Relaxed point defects in Ag2Al2Se3S (C2)

Each is one defect in a periodic cell, named by the atoms that it adds and removes. Nearby atoms may have rearranged, and its site needn't be the most stable one. Unless it was free, the lattice is the bulk crystal's, which may come from another functional.

One S vacancy (Ag12Al12S5Se18, charge +2), loosely relaxed in r2SCAN:
47
Lattice="-3.3348 8.9735 -5.1742 3.3348 8.9735 5.1742 5.5535 0 -10.3734" pbc="T T T"
Se 3.458 7.286 -11.815
Se 3.404 13.294 -11.785
Ag 1.565 8.386 -10.568
Se 5.465 4.304 -10.349
Ag 3.527 6.052 -9.392
Ag 3.796 11.9 -9.443
Se 1.683 10.403 -8.945
Al 6.053 8.952 -8.437
Al 6.041 14.864 -8.429
S 4.167 7.862 -7.78
S 4.168 13.773 -7.779
Al 2.281 8.953 -7.125
Al 2.294 14.865 -7.134
Al 1.529 3.309 -6.837
Se 0.607 7.297 -6.65
Se 6.652 10.402 -6.619
Se 0.547 13.32 -6.604
Ag -1.37 8.914 -6.293
Ag 4.805 6.049 -6.171
Ag 4.54 11.898 -6.115
Se 2.868 4.302 -5.211
Se 2.672 10.276 -5.154
Se 2.621 16.195 -5.174
Ag 6.769 8.386 -4.994
Ag 0.931 5.951 -4.289
Ag 0.614 11.898 -4.309
Se -1.258 10.145 -3.814
Se 4.93 13.295 -3.776
Se 4.876 7.286 -3.749
Al 3.239 2.948 -3.256
Al 3.197 8.911 -3.278
Al 3.186 14.876 -3.288
S 1.39 1.848 -2.594
S 1.39 7.761 -2.594
S 1.391 13.648 -2.594
Al -0.457 2.948 -1.931
Al -0.416 8.911 -1.908
Al -0.405 14.876 -1.9
Se 4.042 10.148 -1.375
Ag 1.849 5.952 -0.897
Ag 2.168 11.897 -0.88
Se 0.11 10.279 -0.034
Se 0.16 16.196 -0.014
Ag 4.15 8.918 1.1
Se 2.234 13.318 1.417
Se 2.175 7.297 1.462
Al 1.249 3.306 1.65

One S vacancy (Ag12Al12S5Se18, charge -2), loosely relaxed in r2SCAN:
47
Lattice="-3.3348 8.9735 -5.1742 3.3348 8.9735 5.1742 5.5535 0 -10.3734" pbc="T T T"
Se 3.158 7.433 -11.78
Se 3.376 13.487 -11.753
Ag 0.975 9.247 -11.585
Se 5.559 10.148 -10.323
Se 5.541 16.254 -10.322
Ag 3.668 5.919 -9.639
Ag 3.654 11.907 -9.598
Se 1.658 10.237 -9.003
Al 6.004 14.892 -8.408
Al 5.53 3.192 -8.271
Al 6.054 8.866 -8.342
S 4.191 7.695 -7.77
S 4.172 13.675 -7.796
Al 3.12 2.445 -7.378
Al 2.318 8.83 -7.168
Al 2.316 14.826 -7.132
Se 0.514 7.33 -6.656
Se 0.544 13.277 -6.649
Se 6.716 10.321 -6.513
Ag 4.557 5.928 -5.905
Ag 4.659 11.965 -5.92
Ag -1.405 9.055 -5.836
Se 2.862 3.963 -5.324
Se 2.728 10.174 -5.221
Se 2.826 16.061 -5.157
Ag 1.065 5.82 -4.493
Ag 0.742 11.83 -4.321
Ag 7.009 9.303 -3.851
Se 4.956 7.338 -3.709
Se 5.153 13.229 -3.653
Se -1.395 10.487 -3.563
Al 3.252 2.838 -3.286
Al 3.181 8.884 -3.204
Al 3.323 14.707 -3.241
S 1.252 7.765 -2.698
S 1.387 1.704 -2.609
S 1.408 13.667 -2.578
Al -0.59 8.92 -1.954
Al -0.431 2.914 -1.935
Al -0.373 14.918 -1.904
Se 3.946 10.415 -1.591
Ag 1.95 6.087 -0.927
Ag 1.907 11.856 -0.827
Se 0.117 4.312 -0.094
Ag 4.298 8.99 0.585
Se 2.235 13.348 1.44
Se 2.308 7.399 1.458

One S vacancy (Ag12Al12S5Se18, charge +1, atomic moments summing to 0.5 μB), relaxed in r2SCAN:
47
Lattice="-3.3348 8.9735 -5.1742 3.3348 8.9735 5.1742 5.5535 0 -10.3734" pbc="T T T"
Se 3.433 7.31 -11.831
Se 3.356 13.298 -11.793
Ag 1.538 8.371 -10.543
Se 5.409 4.271 -10.314
Ag 3.766 11.92 -9.477
Ag 3.529 6.073 -9.419
Se 1.68 10.401 -8.929
Al 6.05 8.95 -8.445
Al 6.034 14.868 -8.428
S 4.167 7.862 -7.78
S 4.167 13.767 -7.781
Al 2.284 8.95 -7.116
Al 2.301 14.869 -7.133
Al 1.291 3.466 -6.753
Se 0.602 7.304 -6.653
Se 6.653 10.402 -6.632
Se 0.55 13.332 -6.634
Ag -1.357 8.944 -6.254
Ag 4.804 6.071 -6.143
Ag 4.567 11.921 -6.084
Se 2.926 4.27 -5.247
Se 2.703 10.257 -5.146
Se 2.607 16.159 -5.141
Ag 6.797 8.371 -5.018
Ag 0.653 11.868 -4.36
Ag 0.986 5.899 -4.329
Se -1.304 10.144 -3.79
Se 4.979 13.299 -3.769
Se 4.902 7.309 -3.731
Al 3.233 2.963 -3.276
Al 3.207 14.819 -3.265
Al 3.197 8.908 -3.235
S 1.39 1.856 -2.594
S 1.391 7.721 -2.593
S 1.39 13.603 -2.595
Al -0.415 8.908 -1.953
Al -0.452 2.962 -1.912
Al -0.426 14.819 -1.923
Se 4.086 10.145 -1.4
Ag 1.797 5.899 -0.857
Ag 2.125 11.868 -0.829
Se 0.077 10.257 -0.042
Se 0.175 16.159 -0.046
Ag 4.139 8.945 1.062
Se 2.232 13.332 1.445
Se 2.179 7.305 1.465
Al 1.487 3.462 1.566

One S vacancy (Ag12Al12S5Se18, charge -1, atomic moments summing to 0.5 μB), relaxed in r2SCAN:
47
Lattice="-3.3348 8.9735 -5.1742 3.3348 8.9735 5.1742 5.5535 0 -10.3734" pbc="T T T"
Se 3.145 7.51 -11.85
Se 3.27 13.31 -11.876
Ag 1.398 10.038 -11.737
Se 5.546 4.029 -10.263
Se 5.53 10.076 -10.315
Se 5.416 16.146 -10.349
Ag 3.709 5.956 -9.759
Ag 3.668 11.939 -9.64
Se 1.65 10.277 -9.016
Al 5.976 14.881 -8.405
Al 6.031 2.566 -8.323
Al 6.013 8.788 -8.344
S 4.166 7.598 -7.779
S 4.168 13.64 -7.775
Al 2.299 2.58 -7.243
Al 2.319 8.79 -7.217
Al 2.356 14.884 -7.16
Se 0.482 7.361 -6.669
Se 0.514 13.381 -6.729
Se 6.688 10.274 -6.546
Ag -1.579 8.899 -5.859
Ag 4.674 11.933 -5.909
Ag 4.625 5.952 -5.802
Se 2.785 4.031 -5.299
Se 2.809 10.073 -5.246
Se 2.909 16.154 -5.215
Ag 1.013 5.883 -4.511
Ag 1.097 12.001 -4.527
Ag 6.965 10.084 -3.82
Se 5.197 7.512 -3.717
Se -0.842 10.34 -3.732
Se 5.056 13.324 -3.686
Al 3.225 2.845 -3.275
Al 3.23 14.818 -3.267
Al 3.217 8.785 -3.231
S 1.391 1.68 -2.593
S 1.393 7.57 -2.594
S 1.388 13.66 -2.597
Al -0.428 8.788 -1.957
Al -0.444 2.844 -1.915
Al -0.458 14.807 -1.922
Se 3.63 10.34 -1.457
Ag 1.761 5.877 -0.682
Ag 1.693 12.002 -0.669
Ag 4.342 8.9 0.682
Se 2.291 7.352 1.48
Se 2.267 13.38 1.538

One Se vacancy (Ag12Al12S6Se17, charge +2), loosely relaxed in r2SCAN:
47
Lattice="-3.3348 8.9735 -5.1742 3.3348 8.9735 5.1742 5.5535 0 -10.3734" pbc="T T T"
Al 2.814 11.441 -12.702
Se 3.35 7.336 -11.879
Ag 1.318 8.856 -11.082
Ag 3.609 11.964 -9.969
Ag 3.198 6.344 -9.522
Se 1.734 10.388 -8.936
Al 5.936 8.822 -8.392
Al 5.955 14.809 -8.428
S 4.128 13.595 -7.922
S 4.124 1.623 -7.777
S 4.119 7.709 -7.687
Al 2.326 14.79 -7.18
Al 2.319 2.856 -7.135
Al 2.289 8.919 -7.131
Se 6.429 4.63 -6.758
Se 6.63 10.426 -6.753
Se 0.428 7.474 -6.722
Se 0.509 13.303 -6.633
Ag 4.562 11.989 -6.038
Ag -1.601 8.987 -5.823
Ag 4.374 6.122 -5.734
Se 2.778 4.127 -5.192
Se 2.777 10.22 -5.192
Se 2.775 16.052 -5.191
Ag 1.182 6.122 -4.649
Ag 7.159 8.991 -4.566
Ag 0.991 11.988 -4.346
Se 5.047 13.303 -3.751
Se 5.129 7.476 -3.661
Se -0.876 4.633 -3.626
Se -1.077 10.424 -3.632
Al 3.266 8.919 -3.252
Al 3.236 2.857 -3.248
Al 3.229 14.789 -3.204
S 1.437 7.709 -2.696
S 1.431 1.627 -2.603
S 1.426 13.596 -2.463
Al -0.38 8.821 -1.993
Al -0.402 14.807 -1.956
Se 3.821 10.388 -1.446
Ag 2.362 6.345 -0.862
Ag 1.946 11.965 -0.415
Se 0 10.126 -0.006
Se 0.001 16.104 -0.006
Ag 4.233 8.858 0.703
Se 2.205 7.336 1.496
Al 2.74 11.442 2.318

One Se vacancy (Ag12Al12S6Se17, charge -2), relaxed in r2SCAN:
47
Lattice="-3.3348 8.9735 -5.1742 3.3348 8.9735 5.1742 5.5535 0 -10.3734" pbc="T T T"
Se 3.327 7.282 -11.651
Ag 1.37 9.049 -11.092
Ag 4.341 12.757 -10.459
Se 5.39 10.164 -10.302
Ag 3.944 5.732 -9.117
Se 1.857 10.462 -8.875
Al 5.945 8.854 -8.36
Al 5.988 14.94 -8.366
Al 5.648 3.03 -8.308
S 3.933 1.531 -7.881
S 4.117 13.727 -7.872
S 4.2 7.693 -7.549
Al 2.27 14.867 -7.175
Al 2.263 2.832 -7.102
Al 2.337 8.902 -7.13
Ag 5.702 4.979 -6.79
Se 6.617 10.418 -6.684
Se 0.512 7.424 -6.617
Se 0.488 13.345 -6.614
Ag 4.592 12.043 -6.014
Ag -1.354 9.248 -5.871
Se 2.973 4.178 -5.237
Se 2.799 16.176 -5.222
Se 2.744 10.218 -5.146
Ag 6.862 8.744 -4.538
Ag 1.06 5.866 -4.442
Ag 0.847 11.935 -4.319
Se 4.826 7.26 -3.799
Se 4.98 13.347 -3.69
Se -1.251 10.513 -3.519
Al 3.285 2.867 -3.259
Al 3.183 8.882 -3.195
Al 3.207 14.904 -3.22
S 1.398 1.691 -2.733
S 1.294 7.749 -2.601
S 1.34 13.809 -2.628
Al -0.443 2.881 -2.087
Al -0.564 8.885 -1.913
Al -0.547 14.73 -1.564
Se 3.707 10.397 -1.4
Ag 1.584 12.009 -0.813
Ag 1.811 6.051 -0.742
Se 0.026 4.113 -0.145
Se 0.177 16.373 0.105
Ag 4.122 8.791 0.73
Se 2.221 13.409 1.392
Se 2.15 7.267 1.651

One Se vacancy (Ag12Al12S6Se17, charge +1, atomic moments summing to 0.5 μB), relaxed in r2SCAN:
47
Lattice="-3.3348 8.9735 -5.1742 3.3348 8.9735 5.1742 5.5535 0 -10.3734" pbc="T T T"
Al 2.846 11.222 -12.45
Se 3.351 7.352 -11.909
Ag 1.373 8.939 -11.107
Ag 3.603 12.007 -9.935
Ag 3.192 6.388 -9.552
Se 1.732 10.402 -8.893
Al 5.923 8.844 -8.371
Al 5.983 14.783 -8.434
S 4.127 13.615 -7.9
S 4.088 1.642 -7.837
S 4.112 7.704 -7.678
Al 2.329 2.862 -7.155
Al 2.335 14.829 -7.169
Al 2.284 8.911 -7.113
Se 6.439 4.579 -6.866
Se 6.623 10.438 -6.752
Se 0.428 7.465 -6.696
Se 0.514 13.346 -6.638
Ag 4.588 12 -6.015
Ag 4.474 6.048 -5.764
Ag -1.607 8.984 -5.775
Se 2.778 4.127 -5.192
Se 2.778 10.231 -5.192
Se 2.777 16.128 -5.191
Ag 1.081 6.047 -4.619
Ag 7.161 8.986 -4.608
Ag 0.969 12 -4.371
Se 5.127 7.465 -3.686
Se 5.04 13.345 -3.746
Se -1.067 10.438 -3.631
Se -0.884 4.579 -3.517
Al 3.27 8.911 -3.27
Al 3.226 2.861 -3.229
Al 3.22 14.829 -3.214
S 1.443 7.704 -2.706
S 1.468 1.642 -2.545
S 1.428 13.614 -2.484
Al -0.368 8.845 -2.013
Al -0.427 14.783 -1.95
Se 3.824 10.402 -1.491
Ag 2.361 6.387 -0.833
Ag 1.952 12.007 -0.447
Se 0.001 10.125 -0.005
Se 0 16.078 -0.005
Ag 4.181 8.94 0.724
Se 2.204 7.352 1.525
Al 2.709 11.221 2.066

One Se vacancy (Ag12Al12S6Se17, charge -1, atomic moments summing to 0.5 μB), relaxed in r2SCAN:
47
Lattice="-3.3348 8.9735 -5.1742 3.3348 8.9735 5.1742 5.5535 0 -10.3734" pbc="T T T"
Se 3.309 7.304 -11.685
Ag 1.326 8.996 -11.038
Ag 4.152 12.721 -10.551
Se 5.372 10.195 -10.3
Ag 3.854 5.838 -9.289
Se 1.863 10.435 -8.864
Al 6.004 14.907 -8.369
Al 5.798 2.969 -8.256
Al 5.951 8.883 -8.348
S 4.115 13.693 -7.948
S 4.017 1.597 -7.799
S 4.223 7.644 -7.569
Al 2.287 14.859 -7.199
Al 2.271 2.855 -7.094
Al 2.337 8.86 -7.123
Ag 5.545 5.063 -6.777
Se 0.501 7.388 -6.621
Se 6.621 10.421 -6.64
Se 0.503 13.347 -6.63
Ag 4.566 12.047 -6.045
Ag -1.421 9.136 -5.916
Se 3.019 4.211 -5.25
Se 2.759 10.197 -5.16
Se 2.772 16.137 -5.21
Ag 1.091 5.884 -4.439
Ag 6.902 8.831 -4.439
Ag 0.878 11.928 -4.367
Se 4.873 7.289 -3.802
Se 4.972 13.339 -3.7
Se -1.206 10.462 -3.566
Al 3.309 2.868 -3.261
Al 3.205 8.885 -3.196
Al 3.17 14.861 -3.207
S 1.403 1.74 -2.681
S 1.319 7.747 -2.592
S 1.286 13.751 -2.588
Al -0.439 2.902 -1.992
Al -0.531 8.878 -1.904
Al -0.617 14.765 -1.681
Se 3.73 10.409 -1.405
Ag 1.849 6.044 -0.765
Ag 1.586 12.01 -0.756
Se 0.046 4.149 -0.016
Se 0.098 16.291 0.079
Ag 4.172 8.86 0.747
Se 2.272 13.411 1.447
Se 2.165 7.317 1.602

One Al vacancy (Ag12Al11S6Se18, charge -3), relaxed in r2SCAN:
47
Lattice="-3.3348 8.9735 -5.1742 3.3348 8.9735 5.1742 5.5535 0 -10.3734" pbc="T T T"
Se 3.348 13.312 -12.013
Se 3.295 7.367 -11.816
Ag 1.223 9.04 -11.275
Se 5.473 10.109 -10.384
Ag 3.688 12.129 -9.752
Ag 3.882 5.836 -9.684
Se 1.742 10.392 -8.913
Al 6.015 8.862 -8.438
Al 6.001 14.903 -8.429
S 4.12 1.811 -7.772
S 4.171 7.682 -7.795
S 4.176 13.706 -7.759
Al 2.366 8.885 -7.163
Al 2.317 2.794 -7.122
Al 2.316 14.84 -7.13
Se 6.672 10.362 -6.701
Se 0.542 7.415 -6.65
Se 0.557 13.326 -6.589
Ag 4.825 5.887 -6.004
Ag 4.728 11.983 -5.919
Ag -1.333 9.106 -5.801
Se 2.777 4.185 -5.174
Se 2.831 10.163 -5.186
Se 2.796 16.171 -5.192
Ag 0.922 5.941 -4.404
Ag 7.037 9.049 -4.305
Ag 0.857 11.842 -4.259
Se 5.016 7.342 -3.733
Se 5.029 13.383 -3.665
Se -1.172 10.413 -3.604
Al 3.252 2.895 -3.217
Al 3.228 8.846 -3.219
Al 3.236 14.873 -3.222
S 1.4 1.744 -2.616
S 1.421 7.654 -2.573
S 1.371 13.792 -2.606
Al -0.455 8.871 -2.07
Al -0.427 2.99 -1.939
Al -0.542 14.876 -1.877
Se 3.731 10.385 -1.459
Ag 1.636 11.949 -0.872
Ag 1.647 5.844 -0.794
Se 0.024 16.247 0.016
Se 0.06 4.02 0.053
Ag 4.25 8.979 0.765
Se 2.26 7.379 1.44
Se 2.19 13.349 1.378

One Al vacancy (Ag12Al11S6Se18, charge -2, atomic moments summing to 0.7 μB), relaxed in r2SCAN:
47
Lattice="-3.3348 8.9735 -5.1742 3.3348 8.9735 5.1742 5.5535 0 -10.3734" pbc="T T T"
Se 3.351 13.274 -12.021
Se 3.295 7.386 -11.832
Ag 1.231 9.043 -11.238
Se 5.466 10.145 -10.362
Se 5.549 16.218 -10.373
Ag 3.877 5.886 -9.693
Ag 3.676 12.149 -9.723
Se 1.747 10.38 -8.9
Se 1.728 4.418 -8.842
Al 6.018 8.86 -8.431
Al 6.002 14.891 -8.432
S 4.152 1.795 -7.765
S 4.186 7.663 -7.776
S 4.172 13.711 -7.752
Al 2.338 2.791 -7.135
Al 2.369 8.871 -7.148
Al 2.31 14.85 -7.12
Se 6.673 10.355 -6.686
Se 0.542 7.403 -6.624
Se 0.524 13.35 -6.592
Ag 4.799 5.85 -5.971
Ag -1.417 9.061 -5.861
Ag 4.731 11.99 -5.916
Se 2.793 4.172 -5.174
Se 2.836 10.176 -5.187
Se 2.797 16.174 -5.179
Ag 0.95 5.926 -4.38
Ag 7.035 9.047 -4.295
Ag 0.876 11.84 -4.295
Se 5.019 7.347 -3.735
Se -1.183 10.433 -3.66
Al 3.264 2.889 -3.208
Al 3.233 8.864 -3.218
Al 3.251 14.869 -3.218
S 1.399 1.751 -2.602
S 1.39 7.704 -2.591
S 1.387 13.756 -2.62
Al -0.473 8.921 -2.03
Al -0.441 2.982 -1.948
Al -0.519 14.848 -1.927
Se 3.759 10.383 -1.449
Ag 1.671 11.943 -0.863
Ag 1.609 5.861 -0.84
Se 0.04 4.036 0.051
Ag 4.254 8.974 0.778
Se 2.251 7.366 1.414
Se 2.201 13.352 1.38

One interstitial S atom (Ag12Al12S7Se18, charge -2), relaxed in r2SCAN:
49
Lattice="-3.3348 8.9735 -5.1742 3.3348 8.9735 5.1742 5.5535 0 -10.3734" pbc="T T T"
Se 3.373 7.367 -11.808
Se 3.775 13.097 -11.622
Ag 1.319 8.896 -11.169
Ag 3.346 5.377 -10.13
Ag 3.776 11.771 -9.237
Se 1.617 10.354 -8.914
Al 5.985 8.922 -8.414
Al 6.06 14.884 -8.417
Al 5.71 3.214 -8.279
S 4.163 1.596 -7.781
S 4.162 4.827 -7.788
S 4.166 7.921 -7.771
S 4.162 13.817 -7.784
Al 2.617 3.214 -7.285
Al 2.342 8.924 -7.144
Al 2.267 14.883 -7.144
Se 0.609 7.333 -6.674
Se 6.717 10.354 -6.647
Se 0.578 13.29 -6.56
Ag 4.563 11.779 -6.324
Ag -1.301 8.976 -5.815
Ag 4.981 5.427 -5.462
Se 2.654 10.233 -5.18
Se 2.707 16.244 -5.233
Se 2.588 4.143 -4.972
Ag 7.011 8.893 -4.392
Ag 0.838 6.03 -4.299
Ag 0.84 11.942 -4.126
Se 4.542 13.094 -3.936
Se 4.953 7.373 -3.746
Se -1.246 10.453 -3.644
Al 3.237 14.925 -3.318
Al 3.24 8.986 -3.223
Al 3.149 2.829 -3.14
S 1.389 1.523 -2.598
S 1.386 7.823 -2.596
S 1.386 13.879 -2.593
Al -0.371 2.828 -2.053
Al -0.469 8.98 -1.964
Al -0.466 14.923 -1.868
Se 4.019 10.454 -1.54
Ag 1.935 11.945 -1.057
Ag 1.944 6.036 -0.892
Se 0.201 4.139 -0.221
Se 0.123 10.227 -0.008
Se 0.069 16.243 0.045
Ag 4.072 8.972 0.626
Se 2.197 13.292 1.372
Se 2.163 7.332 1.487

One interstitial S atom (Ag12Al12S7Se18, charge -1, atomic moments summing to 0.7 μB), relaxed in r2SCAN:
49
Lattice="-3.3348 8.9735 -5.1742 3.3348 8.9735 5.1742 5.5535 0 -10.3734" pbc="T T T"
Se 3.348 7.374 -11.828
Se 3.626 13.195 -11.588
Ag 1.294 8.868 -11.103
Ag 3.526 5.637 -9.946
Ag 3.804 11.793 -9.272
Se 1.65 10.364 -8.912
Al 5.997 8.907 -8.404
Al 6.048 14.879 -8.436
Al 5.77 3.076 -8.285
S 4.165 1.514 -7.775
S 4.157 4.685 -7.795
S 4.169 7.856 -7.767
S 4.165 13.812 -7.783
Al 2.554 3.075 -7.273
Al 2.334 8.906 -7.15
Al 2.282 14.877 -7.127
Se 0.586 7.333 -6.677
Se 6.689 10.365 -6.644
Se 0.574 13.299 -6.583
Ag 4.53 11.789 -6.303
Ag -1.308 9.014 -5.855
Ag 4.778 5.712 -5.675
Se 2.669 10.216 -5.186
Se 2.675 16.228 -5.205
Se 2.593 4.147 -5.026
Ag 7.041 8.87 -4.45
Ag 0.824 6.031 -4.323
Ag 0.843 11.935 -4.211
Se 4.679 13.178 -3.97
Se 4.981 7.378 -3.731
Se -1.219 10.443 -3.632
Al 3.217 14.896 -3.303
Al 3.179 2.848 -3.166
Al 3.233 8.96 -3.235
S 1.392 1.587 -2.598
S 1.388 7.795 -2.595
S 1.385 13.798 -2.592
Al -0.395 2.846 -2.028
Al -0.456 8.956 -1.949
Al -0.446 14.896 -1.881
Se 3.994 10.441 -1.545
Ag 1.933 11.937 -0.973
Ag 1.955 6.034 -0.868
Se 0.198 4.138 -0.167
Se 0.105 10.212 0.001
Se 0.104 16.231 0.017
Ag 4.083 9.003 0.67
Se 2.204 13.301 1.395
Se 2.185 7.33 1.491

One interstitial Se atom (Ag12Al12S6Se19, charge -2), loosely relaxed in r2SCAN:
49
Lattice="-3.3348 8.9735 -5.1742 3.3348 8.9735 5.1742 5.5535 0 -10.3734" pbc="T T T"
Se 3.384 7.366 -11.95
Ag 1.325 8.858 -11.14
Se 5.494 10.216 -10.362
Se 5.34 16.239 -10.395
Ag 3.316 4.494 -9.725
Ag 3.65 12.036 -9.525
Se 1.737 10.357 -8.888
Se 2.506 6.832 -8.785
Al 6.015 14.936 -8.518
Al 5.966 2.938 -8.407
Al 6.079 9.015 -8.357
S 4.181 13.797 -7.762
S 4.148 1.738 -7.733
Ag 4.349 5.729 -7.254
Al 2.383 8.669 -7.167
Al 2.294 14.943 -7.118
Al 2.246 2.811 -7.031
S 4.648 8.259 -6.892
Se 6.564 4.45 -6.661
Se 6.905 10.55 -6.696
Se 0.587 13.347 -6.585
Se 0.268 7.605 -6.432
Ag 4.659 11.825 -6.18
Ag -1.775 9.122 -5.896
Se 2.876 4.251 -5.222
Se 2.63 10.225 -5.19
Se 2.709 16.19 -5.16
Ag 0.997 5.998 -4.483
Ag 6.805 9.054 -4.36
Ag 1.002 12.042 -4.145
Se 4.908 7.325 -3.74
Se -1.102 10.47 -3.717
Se 4.343 12.77 -3.62
Al 3.359 2.953 -3.257
Al 3.247 8.966 -3.24
Al 3.562 15.057 -3.157
S 1.48 1.852 -2.65
S 1.368 7.82 -2.653
S 1.415 13.934 -2.537
Al -0.3 3.089 -2.072
Al -0.482 8.931 -1.998
Al -0.506 14.929 -1.993
Se 3.828 10.233 -1.271
Ag 2.013 6.11 -0.957
Ag 1.787 11.947 -0.993
Se 0.189 4.275 -0.053
Ag 4.263 8.9 0.981
Se 2.253 13.425 1.306
Se 2.168 7.395 1.395

One interstitial Se atom (Ag12Al12S6Se19, charge -1, atomic moments summing to 0.7 μB), loosely relaxed in r2SCAN:
49
Lattice="-3.3348 8.9735 -5.1742 3.3348 8.9735 5.1742 5.5535 0 -10.3734" pbc="T T T"
Se 3.391 7.34 -11.936
Ag 1.372 8.89 -11.144
Se 5.482 10.221 -10.359
Se 5.367 16.241 -10.395
Ag 3.319 4.534 -9.773
Ag 3.663 12.074 -9.552
Se 1.726 10.414 -8.909
Se 2.548 6.935 -8.829
Al 6.014 14.921 -8.519
Al 5.989 2.906 -8.413
Al 6.081 9.005 -8.381
S 4.182 13.794 -7.76
S 4.15 1.727 -7.749
Ag 4.285 5.745 -7.231
Al 2.322 8.807 -7.151
Al 2.302 14.94 -7.115
Al 2.244 2.773 -7.026
S 4.571 8.213 -6.942
Se 6.542 4.462 -6.68
Se 6.864 10.497 -6.67
Se 0.59 13.355 -6.57
Se 0.321 7.584 -6.418
Ag 4.667 11.854 -6.17
Ag -1.745 9.106 -5.919
Se 2.85 4.267 -5.255
Se 2.655 10.258 -5.17
Se 2.766 16.203 -5.155
Ag 0.955 5.971 -4.424
Ag 6.801 9.006 -4.339
Ag 0.993 12.049 -4.132
Se 4.899 7.298 -3.755
Se -1.082 10.441 -3.717
Se 4.395 12.814 -3.609
Al 3.342 2.997 -3.258
Al 3.245 8.939 -3.239
Al 3.551 15.061 -3.142
S 1.479 1.854 -2.659
S 1.367 7.807 -2.645
S 1.427 13.935 -2.531
Al -0.329 3.045 -2.062
Al -0.473 8.919 -1.979
Al -0.5 14.927 -1.987
Se 3.828 10.211 -1.279
Ag 1.8 11.934 -0.997
Ag 2.007 6.098 -0.947
Se 0.181 4.245 -0.05
Ag 4.281 8.882 0.987
Se 2.231 13.386 1.317
Se 2.17 7.389 1.396

One interstitial Ag atom (Ag13Al12S6Se18, charge +1), loosely relaxed in r2SCAN:
49
Lattice="-3.3348 8.9735 -5.1742 3.3348 8.9735 5.1742 5.5535 0 -10.3734" pbc="T T T"
Se 3.332 7.318 -11.924
Se 3.283 13.309 -11.816
Ag 1.362 9.104 -11.14
Ag 3.393 4.907 -10.578
Se 5.559 10.117 -10.356
Ag 3.754 11.939 -9.596
Ag 2.352 7.144 -9.382
Se 1.764 10.355 -8.817
Al 6.037 14.757 -8.495
Al 6.055 2.828 -8.396
Al 6.017 8.823 -8.406
S 4.168 1.711 -7.821
S 4.154 7.707 -7.695
S 4.225 13.623 -7.746
Al 2.38 14.785 -7.112
Al 2.358 2.822 -7.044
Al 2.351 8.898 -6.998
Se 6.698 10.287 -6.638
Se 0.598 13.298 -6.561
Se 0.546 7.359 -6.545
Ag 4.629 5.938 -5.95
Ag -1.504 8.926 -5.943
Ag 4.708 11.865 -5.94
Se 2.826 4.153 -5.13
Se 2.831 10.186 -5.069
Se 2.897 16.105 -5.142
Ag 7.057 8.885 -4.387
Ag 0.942 5.886 -4.338
Ag 0.943 11.895 -4.293
Se 5.075 7.299 -3.692
Se -1.059 10.29 -3.694
Se 4.933 13.278 -3.605
Al 3.285 2.867 -3.175
Al 3.31 8.821 -3.166
Al 3.177 14.843 -3.114
S 1.472 1.636 -2.622
S 1.44 7.675 -2.6
S 1.362 13.661 -2.534
Al -0.368 2.767 -1.994
Al -0.377 8.826 -1.94
Al -0.49 14.812 -1.949
Se 3.926 10.273 -1.375
Ag 1.958 5.974 -0.83
Ag 1.887 11.848 -0.824
Se 0.23 4.058 -0.069
Se 0.002 16.106 -0.012
Ag 4.313 8.818 0.834
Se 2.281 13.247 1.434
Se 2.242 7.314 1.452

One interstitial Al atom (Ag12Al13S6Se18, charge +3), relaxed in r2SCAN:
49
Lattice="-3.3348 8.9735 -5.1742 3.3348 8.9735 5.1742 5.5535 0 -10.3734" pbc="T T T"
Se 3.246 7.442 -11.83
Se 3.336 13.227 -11.744
Ag 1.272 9.04 -11.129
Se 5.465 4.15 -10.327
Se 5.555 10.134 -10.349
Ag 4.051 6.213 -9.676
Ag 3.842 11.944 -9.419
Se 1.725 10.441 -8.923
Al 6.005 2.869 -8.395
Al 6.04 8.834 -8.405
Al 6.018 14.915 -8.417
S 4.148 1.702 -7.814
S 4.165 13.797 -7.757
S 4.158 7.742 -7.705
Al 2.287 8.908 -7.238
Al 2.439 2.911 -7.088
Al 2.307 14.89 -7.101
Se 0.547 7.439 -6.567
Se 6.747 10.241 -6.618
Se 0.5 13.402 -6.637
Ag 4.833 11.901 -6.369
Ag -1.544 9.023 -6.099
Ag 4.705 5.918 -6.042
Se 2.795 4.258 -5.203
Se 2.741 16.277 -5.188
Se 2.928 10.184 -5.111
Ag 0.763 11.75 -4.674
Ag 0.96 5.975 -4.36
Ag 7.104 8.837 -4.357
Se 5.045 7.322 -3.751
Se -1.136 10.306 -3.751
Se 4.886 13.287 -3.775
Se -1.07 4.449 -3.657
Al 3.256 2.947 -3.253
Al 2.956 11.923 -3.29
Al 3.245 8.708 -3.191
Al 3.26 15.063 -3.227
S 1.388 1.832 -2.651
S 1.493 13.664 -2.661
S 1.363 7.7 -2.562
Al -0.482 2.897 -1.949
Al -0.477 8.877 -1.949
Al -0.564 14.795 -1.932
Se 3.77 10.463 -1.529
Ag 1.705 5.874 -0.843
Ag 1.662 12.045 -0.587
Se 0.076 16.124 -0.073
Ag 4.269 8.752 1.264
Se 2.189 7.23 1.416
